Relaxed surfaces of Ag6GaGe9As12 (I-4)

Miller indices refer to the conventional cell with roughly a = 10.7 Å, c = 10.7 Å. A slab's termination, or an adsorbate's site, needn't be the most stable one. Unless it was free, the lattice is the bulk crystal's, which may come from another functional.

A (101) slab (12 Ag, 24 As, 2 Ga and 18 Ge atoms), relaxed in RPBE with the first 27 atoms held:
56
Lattice="9.5023 0 0 3.096 8.9838 0 0 0 28.6224" pbc="T T F"
Ge 1.655 1.18 11.542
Ge 11.103 7.897 11.545
As 4.1 7.764 11.592
As 4.137 1.308 11.659
As 10.228 5.566 11.68
Ag 7.575 5.402 12.015
Ag 4.836 4.036 12.158
Ag 7.421 2.767 13.016
Ge 2.3 4.494 13.428
Ge 7.67 8.476 13.435
As 7.058 0.159 13.453
As 10.228 2.453 13.466
Ag 5.589 6.511 13.687
Ag 5.237 3.735 14.936
Ag 7.778 4.96 15.041
As 4.179 1.293 15.248
As 10.362 5.592 15.254
Ge 1.697 1.23 15.422
Ga 11.157 7.956 15.409
As 4.149 7.832 15.504
Ge 7.84 2.737 16.86
As 4.218 4.694 17.22
As 7.161 6.748 17.185
Ge 4.905 0.118 17.324
Ge 1.729 4.612 17.347
As 7.366 0.274 17.426
As 0.808 2.304 17.49
As 4.196 0.86 7.261
As 10.493 5.405 7.279
As 7.367 3.201 7.557
Ag 11.711 7.615 7.849
Ag 1.714 0.461 7.861
Ga 4.927 3.077 8.001
Ge 8.166 5.444 8.001
Ge 4.538 7.081 9.14
Ge 4.821 0.107 9.523
As 7.318 0.177 9.498
As 10.181 2.222 9.506
Ge 1.575 4.544 9.547
As 4.057 4.639 9.701
As 7.036 6.745 9.749
Ge 7.737 2.649 10.158
Ge 4.732 7.134 17.849
As 7.341 3.374 19.314
Ge 8.02 5.771 19.337
Ag 1.456 0.412 19.368
Ge 4.831 3.485 19.357
As 4.036 1.11 19.462
As 10.537 5.781 19.486
Ag 11.334 8.352 19.799
Ag 4.502 6.824 20.593
Ag 9.165 2.098 20.761
Ge 8.806 8.701 20.774
Ge 1.623 3.863 21.071
As 7.16 6.933 21.339
As 4.004 4.402 21.506

A (101) slab (12 Ag, 24 As, 2 Ga and 18 Ge atoms), relaxed in RPBE with the first 28 atoms held:
56
Lattice="9.5023 0 0 3.096 8.9838 0 0 0 28.6224" pbc="T T F"
As 4.004 4.402 5.866
As 7.16 6.933 6.033
Ge 1.623 3.863 6.302
Ag 9.165 2.098 6.612
Ge 8.806 8.701 6.598
Ag 4.502 6.824 6.78
Ag 11.334 8.352 7.573
As 4.036 1.11 7.91
As 10.537 5.781 7.886
Ag 1.456 0.412 8.004
Ge 4.831 3.485 8.015
Ge 8.02 5.771 8.035
As 7.341 3.374 8.058
Ge 4.732 7.134 9.523
As 7.366 0.274 9.946
As 0.808 2.304 9.882
Ge 4.905 0.118 10.049
Ge 1.729 4.612 10.026
As 4.218 4.694 10.153
As 7.161 6.748 10.188
Ge 7.84 2.737 10.512
Ge 1.697 1.23 11.95
As 4.149 7.832 11.868
Ga 11.157 7.956 11.963
As 4.179 1.293 12.125
As 10.362 5.592 12.118
Ag 7.778 4.96 12.332
Ag 5.237 3.735 12.437
Ag 5.558 6.484 13.707
As 7.074 0.173 13.912
As 10.254 2.453 13.915
Ge 2.347 4.498 13.942
Ge 7.682 8.462 13.96
Ag 7.483 2.77 14.236
Ag 4.957 3.954 15.232
Ag 7.631 5.413 15.306
As 10.282 5.587 15.718
Ge 1.678 1.175 15.834
As 4.165 1.288 15.759
As 4.129 7.747 15.786
Ge 11.127 7.939 15.836
Ge 7.747 2.684 17.233
As 7.081 6.722 17.62
As 4.102 4.615 17.668
Ge 1.618 4.537 17.835
Ge 4.854 0.085 17.884
As 7.35 0.204 17.893
As 10.196 2.223 17.867
Ge 4.58 7.058 18.235
Ga 4.958 3.063 19.388
Ge 8.196 5.425 19.385
Ag 1.739 0.453 19.5
Ag 11.743 7.609 19.512
As 7.392 3.196 19.866
As 4.214 0.85 20.135
As 10.528 5.399 20.098

A (101) slab with H added as an adsorbate (12 Ag, 24 As, 2 Ga, 18 Ge and 1 H atoms), relaxed in RPBE with the first 28 atoms held:
57
Lattice="9.5023 0 0 3.096 8.9838 0 0 0 28.6224" pbc="T T F"
As 4.196 0.86 6.011
As 10.493 5.405 6.029
As 7.367 3.201 6.307
Ag 1.714 0.461 6.611
Ag 11.711 7.615 6.599
Ga 4.927 3.077 6.751
Ge 8.166 5.444 6.751
Ge 4.538 7.081 7.89
As 7.318 0.177 8.248
Ge 4.821 0.107 8.273
As 10.181 2.222 8.256
Ge 1.575 4.544 8.297
As 4.057 4.639 8.451
As 7.036 6.745 8.499
Ge 7.737 2.649 8.908
Ge 1.655 1.18 10.292
As 4.1 7.764 10.342
Ge 11.103 7.897 10.295
As 4.137 1.308 10.409
As 10.228 5.566 10.43
Ag 7.575 5.402 10.765
Ag 4.836 4.036 10.908
Ag 7.421 2.767 11.766
As 7.058 0.159 12.203
As 10.228 2.453 12.216
Ge 2.3 4.494 12.178
Ge 7.67 8.476 12.185
Ag 5.589 6.511 12.437
Ag 5.204 3.762 13.702
Ag 7.771 4.939 13.772
As 4.167 1.312 13.986
As 10.344 5.583 14.027
Ge 1.685 1.245 14.176
As 4.134 7.837 14.199
Ga 11.14 7.95 14.17
Ge 7.83 2.76 15.682
As 7.216 6.738 15.914
Ge 4.901 0.126 16.055
Ge 1.731 4.603 16.126
As 4.215 4.672 16.061
As 7.355 0.276 16.199
As 0.818 2.279 16.285
Ge 4.773 7.126 16.559
Ge 8.047 5.771 18.044
As 7.332 3.391 18.143
Ag 1.476 0.344 18.153
As 4.057 1.096 18.185
Ge 4.813 3.495 18.203
As 10.539 5.739 18.27
Ag 11.383 8.307 18.531
Ag 4.253 6.74 19.347
Ag 9.171 2.006 19.539
Ge 8.961 8.935 19.591
Ge 1.525 3.861 19.955
As 7.244 7.093 20.016
As 3.936 4.332 20.355
H 8.1 6.228 20.973

A (101) slab with H added as an adsorbate (12 Ag, 24 As, 2 Ga, 18 Ge and 1 H atoms), relaxed in RPBE with the first 28 atoms held:
57
Lattice="9.5023 0 0 3.096 8.9838 0 0 0 28.6224" pbc="T T F"
As 4.196 0.86 6.011
As 10.493 5.405 6.029
As 7.367 3.201 6.307
Ag 1.714 0.461 6.611
Ag 11.711 7.615 6.599
Ga 4.927 3.077 6.751
Ge 8.166 5.444 6.751
Ge 4.538 7.081 7.89
As 7.318 0.177 8.248
Ge 4.821 0.107 8.273
As 10.181 2.222 8.256
Ge 1.575 4.544 8.297
As 4.057 4.639 8.451
As 7.036 6.745 8.499
Ge 7.737 2.649 8.908
Ge 1.655 1.18 10.292
As 4.1 7.764 10.342
Ge 11.103 7.897 10.295
As 4.137 1.308 10.409
As 10.228 5.566 10.43
Ag 7.575 5.402 10.765
Ag 4.836 4.036 10.908
Ag 7.421 2.767 11.766
As 7.058 0.159 12.203
As 10.228 2.453 12.216
Ge 2.3 4.494 12.178
Ge 7.67 8.476 12.185
Ag 5.589 6.511 12.437
Ag 5.217 3.736 13.714
Ag 7.763 4.947 13.769
As 4.155 1.296 14.012
As 10.341 5.583 14.012
Ge 1.672 1.235 14.175
As 4.12 7.831 14.184
Ga 11.121 7.954 14.18
Ge 7.787 2.734 15.654
As 7.213 6.698 15.912
Ge 4.87 0.086 16.084
Ge 1.73 4.6 16.111
As 4.218 4.667 16.068
As 7.33 0.254 16.219
As 10.285 2.281 16.27
Ge 4.781 7.132 16.537
Ag 1.359 0.322 18.123
As 7.334 3.358 18.125
Ge 8.014 5.753 18.096
As 3.935 1.081 18.209
Ge 4.806 3.446 18.192
As 10.531 5.803 18.231
Ag 11.18 8.403 18.685
Ag 4.514 6.729 19.352
Ge 8.651 8.645 19.529
H 9.571 0.213 19.587
Ag 9.158 2.094 19.587
Ge 1.55 3.917 19.826
As 7.114 6.833 20.13
As 3.928 4.352 20.33

A (101) slab with H added as an adsorbate (12 Ag, 24 As, 2 Ga, 18 Ge and 1 H atoms), relaxed in RPBE with the first 28 atoms held:
57
Lattice="9.5023 0 0 3.096 8.9838 0 0 0 28.6224" pbc="T T F"
As 4.004 4.402 5.866
As 7.16 6.933 6.033
Ge 1.623 3.863 6.302
Ag 9.165 2.098 6.612
Ge 8.806 8.701 6.598
Ag 4.502 6.824 6.78
Ag 11.334 8.352 7.573
As 4.036 1.11 7.91
As 10.537 5.781 7.886
Ag 1.456 0.412 8.004
Ge 4.831 3.485 8.015
Ge 8.02 5.771 8.035
As 7.341 3.374 8.058
Ge 4.732 7.134 9.523
As 7.366 0.274 9.946
As 0.808 2.304 9.882
Ge 4.905 0.118 10.049
Ge 1.729 4.612 10.026
As 4.218 4.694 10.153
As 7.161 6.748 10.188
Ge 7.84 2.737 10.512
Ge 1.697 1.23 11.95
As 4.149 7.832 11.868
Ga 11.157 7.956 11.963
As 4.179 1.293 12.125
As 10.362 5.592 12.118
Ag 7.778 4.96 12.332
Ag 5.237 3.735 12.437
Ag 5.587 6.496 13.709
As 7.061 0.183 13.894
As 10.228 2.456 13.899
Ge 2.315 4.492 13.955
Ge 7.677 8.466 13.952
Ag 7.441 2.784 14.338
Ag 4.867 4.001 15.216
Ag 7.593 5.385 15.4
As 4.155 1.309 15.73
As 10.257 5.583 15.719
Ge 1.673 1.196 15.815
As 4.111 7.771 15.758
Ge 11.102 7.93 15.807
Ge 7.78 2.665 17.24
As 7.083 6.745 17.647
As 4.058 4.67 17.668
As 7.313 0.205 17.845
Ge 4.813 0.111 17.866
As 10.233 2.266 17.854
Ge 1.59 4.61 17.874
Ge 4.611 7.097 18.187
Ga 4.982 3.135 19.365
Ag 1.706 0.466 19.497
Ag 11.812 7.692 19.486
As 7.422 3.266 19.731
Ge 8.027 5.666 19.687
As 4.18 0.945 20.101
As 10.467 5.547 20.051
H 7.413 6.348 20.949

A (101) slab with Cl added as an adsorbate (12 Ag, 24 As, 1 Cl, 2 Ga and 18 Ge atoms), relaxed in RPBE with the first 28 atoms held:
57
Lattice="9.5023 0 0 3.096 8.9838 0 0 0 28.6224" pbc="T T F"
As 4.196 0.86 6.011
As 10.493 5.405 6.029
As 7.367 3.201 6.307
Ag 1.714 0.461 6.611
Ag 11.711 7.615 6.599
Ga 4.927 3.077 6.751
Ge 8.166 5.444 6.751
Ge 4.538 7.081 7.89
As 7.318 0.177 8.248
Ge 4.821 0.107 8.273
As 10.181 2.222 8.256
Ge 1.575 4.544 8.297
As 4.057 4.639 8.451
As 7.036 6.745 8.499
Ge 7.737 2.649 8.908
Ge 1.655 1.18 10.292
As 4.1 7.764 10.342
Ge 11.103 7.897 10.295
As 4.137 1.308 10.409
As 10.228 5.566 10.43
Ag 7.575 5.402 10.765
Ag 4.836 4.036 10.908
Ag 7.421 2.767 11.766
As 7.058 0.159 12.203
As 10.228 2.453 12.216
Ge 2.3 4.494 12.178
Ge 7.67 8.476 12.185
Ag 5.589 6.511 12.437
Ag 5.244 3.737 13.706
Ag 7.768 4.995 13.755
As 4.158 1.305 14.015
As 10.347 5.587 14.008
Ge 1.673 1.231 14.175
As 4.133 7.821 14.209
Ga 11.137 7.953 14.173
Ge 7.768 2.779 15.616
As 7.203 6.724 15.932
Ge 4.861 0.112 16.104
Ge 1.751 4.595 16.09
As 4.238 4.659 16.058
As 7.332 0.303 16.186
As 10.244 2.303 16.243
Ge 4.764 7.118 16.579
Ag 1.349 0.404 18.028
As 7.365 3.371 18.097
Ge 8.052 5.766 18.088
As 3.927 1.122 18.223
Ge 4.832 3.474 18.201
As 10.566 5.843 18.161
Ag 11.08 8.472 18.587
Ag 4.646 6.764 19.364
Ge 8.615 8.694 19.58
Ag 9.132 2.354 19.742
Ge 1.617 4.053 19.831
As 7.194 6.793 20.163
As 4.002 4.385 20.345
Cl 3.187 8.964 20.658

A (101) slab with Cl added as an adsorbate (12 Ag, 24 As, 1 Cl, 2 Ga and 18 Ge atoms), relaxed in RPBE with the first 28 atoms held:
57
Lattice="9.5023 0 0 3.096 8.9838 0 0 0 28.6224" pbc="T T F"
As 4.004 4.402 5.866
As 7.16 6.933 6.033
Ge 1.623 3.863 6.302
Ag 9.165 2.098 6.612
Ge 8.806 8.701 6.598
Ag 4.502 6.824 6.78
Ag 11.334 8.352 7.573
As 4.036 1.11 7.91
As 10.537 5.781 7.886
Ag 1.456 0.412 8.004
Ge 4.831 3.485 8.015
Ge 8.02 5.771 8.035
As 7.341 3.374 8.058
Ge 4.732 7.134 9.523
As 7.366 0.274 9.946
As 0.808 2.304 9.882
Ge 4.905 0.118 10.049
Ge 1.729 4.612 10.026
As 4.218 4.694 10.153
As 7.161 6.748 10.188
Ge 7.84 2.737 10.512
Ge 1.697 1.23 11.95
As 4.149 7.832 11.868
Ga 11.157 7.956 11.963
As 4.179 1.293 12.125
As 10.362 5.592 12.118
Ag 7.778 4.96 12.332
Ag 5.237 3.735 12.437
Ag 5.571 6.493 13.705
As 7.067 0.191 13.896
As 10.225 2.458 13.896
Ge 2.312 4.492 13.958
Ge 7.685 8.463 13.951
Ag 7.438 2.8 14.367
Ag 4.867 4.003 15.215
Ag 7.591 5.434 15.386
As 4.162 1.306 15.726
As 10.25 5.586 15.718
Ge 1.682 1.194 15.801
As 4.109 7.773 15.763
Ge 11.099 7.931 15.81
Ge 7.782 2.637 17.221
As 4.048 4.694 17.654
As 7.06 6.756 17.669
As 10.237 2.264 17.832
Ge 4.806 0.119 17.875
As 7.311 0.192 17.856
Ge 11.083 4.612 17.877
Ge 4.586 7.112 18.202
Ga 4.965 3.151 19.336
Ag 1.658 0.47 19.506
Ag 11.775 7.666 19.512
As 7.403 3.2 19.709
Ge 8.037 5.589 19.671
As 4.131 0.986 20.084
As 10.477 5.5 20.086
Cl 7.146 6.42 21.554

A (101) slab (12 Ag, 24 As, 2 Ga and 18 Ge atoms), relaxed in RPBE with the first 28 atoms held:
56
Lattice="9.5023 0 0 3.096 8.9838 0 0 0 28.6224" pbc="T T F"
As 4.196 0.86 6.011
As 10.493 5.405 6.029
As 7.367 3.201 6.307
Ag 1.714 0.461 6.611
Ag 11.711 7.615 6.599
Ga 4.927 3.077 6.751
Ge 8.166 5.444 6.751
Ge 4.538 7.081 7.89
As 7.318 0.177 8.248
Ge 4.821 0.107 8.273
As 10.181 2.222 8.256
Ge 1.575 4.544 8.297
As 4.057 4.639 8.451
As 7.036 6.745 8.499
Ge 7.737 2.649 8.908
Ge 1.655 1.18 10.292
As 4.1 7.764 10.342
Ge 11.103 7.897 10.295
As 4.137 1.308 10.409
As 10.228 5.566 10.43
Ag 7.575 5.402 10.765
Ag 4.836 4.036 10.908
Ag 7.421 2.767 11.766
As 7.058 0.159 12.203
As 10.228 2.453 12.216
Ge 2.3 4.494 12.178
Ge 7.67 8.476 12.185
Ag 5.589 6.511 12.437
Ag 5.22 3.742 13.708
Ag 7.766 4.967 13.767
As 4.17 1.293 14.02
As 10.343 5.583 14.026
Ge 1.686 1.242 14.173
As 4.132 7.837 14.179
Ga 11.135 7.947 14.162
Ge 7.795 2.745 15.647
As 7.228 6.694 15.946
Ge 4.891 0.085 16.102
Ge 1.731 4.603 16.129
As 4.216 4.654 16.069
As 7.355 0.268 16.185
As 10.282 2.289 16.265
Ge 4.772 7.117 16.53
Ag 1.436 0.354 18.078
As 7.332 3.342 18.112
Ge 8.025 5.734 18.132
As 4.013 1.074 18.247
Ge 4.822 3.447 18.199
As 10.541 5.742 18.286
Ag 11.31 8.316 18.546
Ag 4.472 6.779 19.302
Ag 9.19 2.06 19.511
Ge 8.787 8.668 19.547
Ge 1.617 3.837 19.885
As 7.125 6.913 20.096
As 3.992 4.395 20.33

A (121) slab (12 Ag, 24 As, 2 Ga and 18 Ge atoms), relaxed in RPBE with the first 24 atoms held:
56
Lattice="9.5023 0 0 0.2143 15.4719 0 0 0 22.8646" pbc="T T F"
As 0.96 3.908 9.737
As 1.122 11.437 9.806
As 0.866 15.406 9.812
Ge 8.001 3.804 9.891
Ge 8.135 11.563 9.89
Ge 8.706 7.644 9.969
Ag 1.74 6.369 10.415
Ge 7.884 15.382 10.479
Ag 2.141 9.143 10.743
Ga 1.655 1.879 11.018
Ge 1.815 13.485 11.039
As 4.149 1.972 11.143
As 4.314 13.532 11.173
Ag 4.325 7.215 11.692
Ge 4.744 11.058 11.76
Ge 4.718 4.374 11.865
As 7.132 7.661 12.01
As 7.161 3.642 12.244
As 7.214 11.684 12.199
Ag 5.589 0.142 12.447
As 1.041 5.843 13.137
As 1.083 9.431 13.187
Ge 8.061 5.724 13.264
Ge 8.103 9.605 13.252
As 4.668 15.42 7.194
As 4.167 3.84 7.428
As 4.381 11.41 7.545
Ag 2.189 15.381 7.665
Ge 2.023 2.683 7.773
Ge 2.255 12.607 7.809
Ag 3.205 7.809 8.527
As 7.573 9.524 8.621
As 7.552 13.61 8.649
As 7.415 1.737 8.665
Ge 4.933 1.86 8.74
As 7.342 5.83 8.674
Ge 5.067 13.509 8.75
Ag 4.734 5.587 9.339
Ag 5.056 9.643 9.516
Ag 7.956 14.002 13.289
Ag 7.942 1.372 13.441
As 1.042 1.785 13.512
As 1.065 13.527 13.454
As 4.213 11.646 14.237
As 3.722 7.718 14.301
As 4.176 3.725 14.356
Ge 2.561 15.344 14.485
Ag 5.138 14.055 14.64
Ge 1.709 11.397 14.746
Ge 1.635 3.94 14.758
Ag 5.226 1.38 14.859
Ge 5.083 5.901 15.004
Ge 1.241 7.609 14.983
Ga 5.198 9.544 14.983
As 7.402 6.415 15.676
As 7.481 8.938 15.685

A (121) slab (12 Ag, 24 As, 2 Ga and 18 Ge atoms), relaxed in RPBE with the first 28 atoms held:
56
Lattice="9.5023 0 0 0.2143 15.4719 0 0 0 22.8646" pbc="T T F"
As 4.668 15.42 5.944
As 4.167 3.84 6.178
As 4.381 11.41 6.295
Ag 2.189 15.381 6.415
Ge 2.023 2.683 6.523
Ge 2.255 12.607 6.559
Ag 3.205 7.809 7.277
As 7.415 1.737 7.415
As 7.342 5.83 7.424
As 7.573 9.524 7.371
As 7.552 13.61 7.399
Ge 4.933 1.86 7.49
Ge 5.067 13.509 7.5
Ag 4.734 5.587 8.089
Ag 5.056 9.643 8.266
As 0.96 3.908 8.487
Ge 8.001 3.804 8.641
As 1.122 11.437 8.556
Ge 8.135 11.563 8.64
As 0.866 15.406 8.562
Ge 8.706 7.644 8.719
Ag 1.74 6.369 9.165
Ge 7.884 15.382 9.229
Ag 2.141 9.143 9.493
Ga 1.655 1.879 9.768
Ge 1.815 13.485 9.789
As 4.149 1.972 9.893
As 4.314 13.532 9.923
Ag 4.387 7.402 10.247
Ge 4.744 4.369 10.608
As 7.121 7.719 10.632
Ge 4.767 11.093 10.61
Ag 5.596 0.034 10.939
As 7.245 11.67 11.041
As 7.174 3.703 11.052
As 1.048 5.851 11.838
Ge 8.078 5.85 11.932
As 1.101 9.564 11.947
Ge 8.12 9.523 12.002
Ag 7.975 14.014 12.048
Ag 7.89 1.363 12.102
As 1.004 1.808 12.247
As 1.093 13.587 12.212
As 3.782 7.725 12.918
As 4.125 3.753 13.078
As 4.216 11.668 13.077
Ge 2.601 15.418 13.213
Ag 5.191 14.074 13.29
Ag 5.165 1.378 13.352
Ge 1.583 3.966 13.494
Ge 1.694 11.482 13.553
Ge 5.094 5.906 13.708
Ge 1.318 7.653 13.657
Ga 5.212 9.534 13.725
As 7.426 6.404 14.367
As 7.498 8.914 14.427

A (121) slab with H added as an adsorbate (12 Ag, 24 As, 2 Ga, 18 Ge and 1 H atoms), relaxed in RPBE with the first 28 atoms held:
57
Lattice="9.5023 0 0 0.2143 15.4719 0 0 0 22.8646" pbc="T T F"
As 7.402 6.415 5.939
As 7.481 8.938 5.929
Ge 5.083 5.901 6.611
Ge 1.241 7.609 6.631
Ga 5.198 9.544 6.632
Ag 5.226 1.38 6.756
Ge 1.635 3.94 6.856
Ge 1.709 11.397 6.869
Ag 5.138 14.055 6.975
Ge 2.561 15.344 7.13
As 4.176 3.725 7.258
As 3.722 7.718 7.314
As 4.213 11.646 7.378
As 1.042 1.785 8.103
Ag 7.942 1.372 8.174
As 1.065 13.527 8.16
Ag 7.956 14.002 8.326
Ge 8.061 5.724 8.351
As 1.083 9.431 8.427
Ge 8.103 9.605 8.362
As 1.041 5.843 8.478
Ag 5.589 0.142 9.168
As 7.161 3.642 9.371
As 7.214 11.684 9.415
As 7.132 7.661 9.605
Ge 4.718 4.374 9.75
Ag 4.325 7.215 9.923
Ge 4.744 11.058 9.855
Ga 1.696 1.869 10.532
As 4.184 1.945 10.507
Ge 1.853 13.432 10.526
As 4.354 13.545 10.505
Ag 2.563 9.414 10.612
Ag 2.112 5.886 10.922
Ge 7.756 15.385 11.198
As 0.774 15.389 11.589
Ge 8.164 11.498 11.741
Ge 7.997 3.808 11.758
As 1.183 11.37 11.826
As 0.972 3.804 11.945
Ge 7.608 7.655 12.012
Ag 4.969 9.595 12.259
Ag 4.849 5.823 12.436
Ag 2.87 7.786 12.843
Ge 4.888 1.842 12.897
Ge 5.024 13.483 12.947
As 7.366 1.75 13.008
As 7.526 13.562 12.999
As 7.315 5.638 13.297
As 7.415 9.692 13.279
Ge 2.085 12.639 13.848
Ag 2.02 15.353 13.812
As 3.803 3.828 13.984
Ge 1.563 2.586 14.092
As 4.19 11.433 14.115
As 4.482 15.438 14.414
H 4.414 3.55 15.37

A (121) slab with H added as an adsorbate (12 Ag, 24 As, 2 Ga, 18 Ge and 1 H atoms), relaxed in RPBE with the first 28 atoms held:
57
Lattice="9.5023 0 0 0.2143 15.4719 0 0 0 22.8646" pbc="T T F"
As 7.402 6.415 5.939
As 7.481 8.938 5.929
Ge 5.083 5.901 6.611
Ge 1.241 7.609 6.631
Ga 5.198 9.544 6.632
Ag 5.226 1.38 6.756
Ge 1.635 3.94 6.856
Ge 1.709 11.397 6.869
Ag 5.138 14.055 6.975
Ge 2.561 15.344 7.13
As 4.176 3.725 7.258
As 3.722 7.718 7.314
As 4.213 11.646 7.378
As 1.042 1.785 8.103
Ag 7.942 1.372 8.174
As 1.065 13.527 8.16
Ag 7.956 14.002 8.326
Ge 8.061 5.724 8.351
As 1.083 9.431 8.427
Ge 8.103 9.605 8.362
As 1.041 5.843 8.478
Ag 5.589 0.142 9.168
As 7.161 3.642 9.371
As 7.214 11.684 9.415
As 7.132 7.661 9.605
Ge 4.718 4.374 9.75
Ag 4.325 7.215 9.923
Ge 4.744 11.058 9.855
Ga 1.708 1.96 10.532
As 4.202 1.952 10.544
Ge 1.831 13.474 10.535
As 4.333 13.527 10.534
Ag 2.473 9.366 10.687
Ag 1.926 6.167 10.935
Ge 7.744 15.403 11.211
As 0.769 15.46 11.572
Ge 8.162 11.501 11.748
Ge 7.981 3.814 11.767
As 0.966 3.959 11.921
Ag 5.162 9.223 11.874
As 1.187 11.45 11.879
Ge 7.652 7.626 12.011
Ag 4.606 5.607 12.341
As 7.373 1.751 13.029
Ge 4.881 1.915 12.974
Ag 2.94 7.786 12.963
Ge 5.01 13.533 12.961
As 7.513 13.567 12.999
As 7.113 5.613 13.24
As 7.376 9.68 13.254
H 3.911 10.654 13.35
Ag 1.776 0.01 13.817
Ge 1.859 2.693 13.913
Ge 1.795 12.822 13.982
As 3.989 3.863 14.242
As 4.033 11.754 14.448
As 4.465 15.463 14.428

A (121) slab (12 Ag, 24 As, 2 Ga and 18 Ge atoms), relaxed in RPBE with the first 28 atoms held:
56
Lattice="9.5023 0 0 0.2143 15.4719 0 0 0 22.8646" pbc="T T F"
As 7.402 6.415 5.939
As 7.481 8.938 5.929
Ge 5.083 5.901 6.611
Ge 1.241 7.609 6.631
Ga 5.198 9.544 6.632
Ag 5.226 1.38 6.756
Ge 1.635 3.94 6.856
Ge 1.709 11.397 6.869
Ag 5.138 14.055 6.975
Ge 2.561 15.344 7.13
As 4.176 3.725 7.258
As 3.722 7.718 7.314
As 4.213 11.646 7.378
As 1.042 1.785 8.103
Ag 7.942 1.372 8.174
As 1.065 13.527 8.16
Ag 7.956 14.002 8.326
Ge 8.061 5.724 8.351
As 1.083 9.431 8.427
Ge 8.103 9.605 8.362
As 1.041 5.843 8.478
Ag 5.589 0.142 9.168
As 7.161 3.642 9.371
As 7.214 11.684 9.415
As 7.132 7.661 9.605
Ge 4.718 4.374 9.75
Ag 4.325 7.215 9.923
Ge 4.744 11.058 9.855
Ga 1.707 1.938 10.523
As 4.206 1.942 10.537
Ge 1.864 13.466 10.513
As 4.371 13.549 10.494
Ag 2.541 9.364 10.641
Ag 1.943 6.134 10.936
Ge 7.769 15.399 11.185
As 0.788 15.433 11.57
Ge 8.192 11.488 11.732
Ge 7.971 3.823 11.773
As 1.218 11.401 11.801
As 0.972 3.925 11.922
Ge 7.578 7.646 12.009
Ag 4.556 5.544 12.346
Ag 4.999 9.658 12.266
Ag 2.974 7.815 12.922
Ge 5.062 13.475 12.933
As 7.401 1.739 13.015
Ge 4.911 1.86 12.957
As 7.561 13.56 12.976
As 7.063 5.616 13.24
As 7.451 9.679 13.281
Ge 2.177 12.677 13.808
Ag 2.078 15.38 13.767
Ge 1.915 2.609 13.874
As 4.26 11.448 14.162
As 4.026 3.792 14.262
As 4.532 15.401 14.427

A (121) slab with Cl added as an adsorbate (12 Ag, 24 As, 1 Cl, 2 Ga and 18 Ge atoms), relaxed in RPBE with the first 28 atoms held:
57
Lattice="9.5023 0 0 0.2143 15.4719 0 0 0 22.8646" pbc="T T F"
As 7.402 6.415 5.939
As 7.481 8.938 5.929
Ge 5.083 5.901 6.611
Ge 1.241 7.609 6.631
Ga 5.198 9.544 6.632
Ag 5.226 1.38 6.756
Ge 1.635 3.94 6.856
Ge 1.709 11.397 6.869
Ag 5.138 14.055 6.975
Ge 2.561 15.344 7.13
As 4.176 3.725 7.258
As 3.722 7.718 7.314
As 4.213 11.646 7.378
As 1.042 1.785 8.103
Ag 7.942 1.372 8.174
As 1.065 13.527 8.16
Ag 7.956 14.002 8.326
Ge 8.061 5.724 8.351
As 1.083 9.431 8.427
Ge 8.103 9.605 8.362
As 1.041 5.843 8.478
Ag 5.589 0.142 9.168
As 7.161 3.642 9.371
As 7.214 11.684 9.415
As 7.132 7.661 9.605
Ge 4.718 4.374 9.75
Ag 4.325 7.215 9.923
Ge 4.744 11.058 9.855
Ga 1.717 1.927 10.534
As 4.207 1.951 10.539
Ge 1.838 13.444 10.55
As 4.344 13.53 10.503
Ag 2.439 9.208 10.64
Ag 1.941 6.215 10.973
Ge 7.816 15.447 11.149
As 0.814 15.439 11.623
As 1.18 11.294 11.703
Ge 7.982 3.85 11.766
Ge 8.154 11.529 11.768
As 0.984 3.973 11.894
Ge 7.557 7.672 12.044
Ag 4.963 9.273 11.992
Ag 4.527 5.824 12.441
Ge 5.101 13.452 12.91
As 7.582 13.647 12.949
As 7.399 1.763 12.993
Ge 4.905 1.856 12.955
Ag 2.659 7.891 13.145
As 7.044 5.635 13.258
As 7.18 9.802 13.342
Ag 1.881 0.136 13.819
Ge 1.86 2.843 13.995
As 4.755 11.227 14.037
Ge 2.246 11.607 14.07
As 4.099 3.868 14.21
As 4.536 15.372 14.434
Cl 1.556 9.459 14.921

A (121) slab with Cl added as an adsorbate (12 Ag, 24 As, 1 Cl, 2 Ga and 18 Ge atoms), relaxed in RPBE with the first 28 atoms held:
57
Lattice="9.5023 0 0 0.2143 15.4719 0 0 0 22.8646" pbc="T T F"
As 4.668 15.42 5.944
As 4.167 3.84 6.178
As 4.381 11.41 6.295
Ag 2.189 15.381 6.415
Ge 2.023 2.683 6.523
Ge 2.255 12.607 6.559
Ag 3.205 7.809 7.277
As 7.415 1.737 7.415
As 7.342 5.83 7.424
As 7.573 9.524 7.371
As 7.552 13.61 7.399
Ge 4.933 1.86 7.49
Ge 5.067 13.509 7.5
Ag 4.734 5.587 8.089
Ag 5.056 9.643 8.266
As 0.96 3.908 8.487
Ge 8.001 3.804 8.641
As 1.122 11.437 8.556
Ge 8.135 11.563 8.64
As 0.866 15.406 8.562
Ge 8.706 7.644 8.719
Ag 1.74 6.369 9.165
Ge 7.884 15.382 9.229
Ag 2.141 9.143 9.493
Ga 1.655 1.879 9.768
Ge 1.815 13.485 9.789
As 4.149 1.972 9.893
As 4.314 13.532 9.923
Ag 4.384 7.415 10.243
Ge 4.732 4.375 10.558
As 7.133 7.704 10.642
Ge 4.745 11.087 10.588
Ag 5.496 0.046 10.964
As 7.153 3.733 11.035
As 7.22 11.638 11.021
Ag 8.035 1.375 11.727
Ag 8.069 14.002 11.716
As 1.082 5.813 11.876
Ge 8.112 5.852 11.954
As 1.11 9.537 11.957
Ge 8.131 9.509 12.009
As 1.092 13.546 12.198
As 1.063 1.805 12.26
As 3.792 7.727 12.917
Ge 2.679 15.355 12.939
As 4.155 3.782 13.02
As 4.199 11.665 13.048
Ag 4.979 14.088 13.55
Ag 5.52 1.742 13.595
Ge 1.617 3.939 13.587
Ge 1.69 11.452 13.584
Ge 5.121 5.924 13.72
Ge 1.332 7.633 13.683
Ga 5.216 9.545 13.736
As 7.442 6.414 14.398
As 7.503 8.923 14.443
Cl 7.048 15.317 14.484
